Relaxed crystal structures

CdAl2SnAs4 (I-4), relaxed in r2SCAN+rVV10:
{"group": "I-4", "cell": {"a": 5.86, "c": 11.689}, "sites": [["Al", "2a", 0, 0, 0], ["Al", "2c", 0, 0.5, 0.25], ["Cd", "2d", 0, 0.5, 0.75], ["Sn", "2b", 0, 0, 0.5], ["As", "8g", 0.2258, 0.251, 0.126]]}

ZnAl2SnP4 (I-4), relaxed in r2SCAN+rVV10:
{"group": "I-4", "cell": {"a": 5.549, "c": 11.095}, "sites": [["Al", "2a", 0, 0, 0], ["Al", "2c", 0, 0.5, 0.25], ["Zn", "2d", 0, 0.5, 0.75], ["Sn", "2b", 0, 0, 0.5], ["P", "8g", 0.2383, 0.2391, 0.1308]]}

BeAl2SnP4 (I-4), relaxed in r2SCAN+rVV10:
{"group": "I-4", "cell": {"a": 5.444, "c": 10.865}, "sites": [["Al", "2a", 0, 0, 0], ["Al", "2c", 0, 0.5, 0.25], ["Be", "2d", 0, 0.5, 0.75], ["Sn", "2b", 0, 0, 0.5], ["P", "8g", 0.252, 0.225, 0.1364]]}

BeGa2SnP4 (I-4), relaxed in r2SCAN+rVV10:
{"group": "I-4", "cell": {"a": 5.426, "c": 10.832}, "sites": [["Ga", "2a", 0, 0, 0], ["Ga", "2c", 0, 0.5, 0.25], ["Be", "2d", 0, 0.5, 0.75], ["Sn", "2b", 0, 0, 0.5], ["P", "8g", 0.2518, 0.2244, 0.1364]]}

BeAl2SnAs4 (I-4), relaxed in r2SCAN+rVV10:
{"group": "I-4", "cell": {"a": 5.644, "c": 11.258}, "sites": [["Al", "2a", 0, 0, 0], ["Al", "2c", 0, 0.5, 0.25], ["Be", "2d", 0, 0.5, 0.75], ["Sn", "2b", 0, 0, 0.5], ["As", "8g", 0.252, 0.2243, 0.1368]]}

BeAl2SnAs4 (I-42m), relaxed in r2SCAN+rVV10:
{"group": "I-42m", "cell": {"a": 5.629, "c": 11.3}, "sites": [["Be", "2a", 0, 0, 0], ["Sn", "2b", 0, 0, 0.5], ["Al", "4d", 0, 0.5, 0.25], ["As", "8i", 0.2237, 0.2237, 0.1245]]}

BeAl2SnAs4 (Pmn21), relaxed in r2SCAN+rVV10:
{"group": "Pmn2_1", "cell": {"a": 7.93, "b": 6.883, "c": 6.557}, "sites": [["Al", "4b", 0.2494, 0.3331, 0], ["Be", "2a", 0, 0.8322, 0.0006], ["Sn", "2a", 0, 0.1637, 0.5017], ["As", "4b", 0.2756, 0.3322, 0.3746], ["As", "2a", 0, 0.8153, 0.3471], ["As", "2a", 0, 0.1459, 0.9004]]}
